Relaxed crystal structures

K2MgTe2 (P-4m2), relaxed in r2SCAN+rVV10:
{"group": "P-4m2", "cell": {"a": 4.721, "c": 7.829}, "sites": [["Mg", "1a", 0, 0, 0], ["Te", "2g", 0, 0.5, 0.206], ["K", "2g", 0, 0.5, 0.6613]]}

Cs2MgTe2 (P42/mnm), relaxed in r2SCAN+rVV10:
{"group": "P4_2/mnm", "cell": {"a": 13.748, "c": 5.81}, "sites": [["Mg", "4f", 0.0784, 0.0784, 0], ["Te", "4f", 0.2127, 0.2127, 0], ["Te", "4g", 0.1158, -0.1158, 0], ["Cs", "8i", 0.2623, 0.0001, 0.5]]}

Cs2MgTe2 (Pnnm), relaxed in r2SCAN+rVV10:
{"group": "Pnnm", "cell": {"a": 10.033, "b": 17.479, "c": 5.369}, "sites": [["Cs", "4g", 0.1323, 0.0761, 0], ["Cs", "4g", 0.3649, 0.7817, 0], ["Mg", "4g", 0.1407, 0.4588, 0], ["Te", "4g", 0.1001, 0.6138, 0], ["Te", "4g", 0.3663, 0.3818, 0]]}
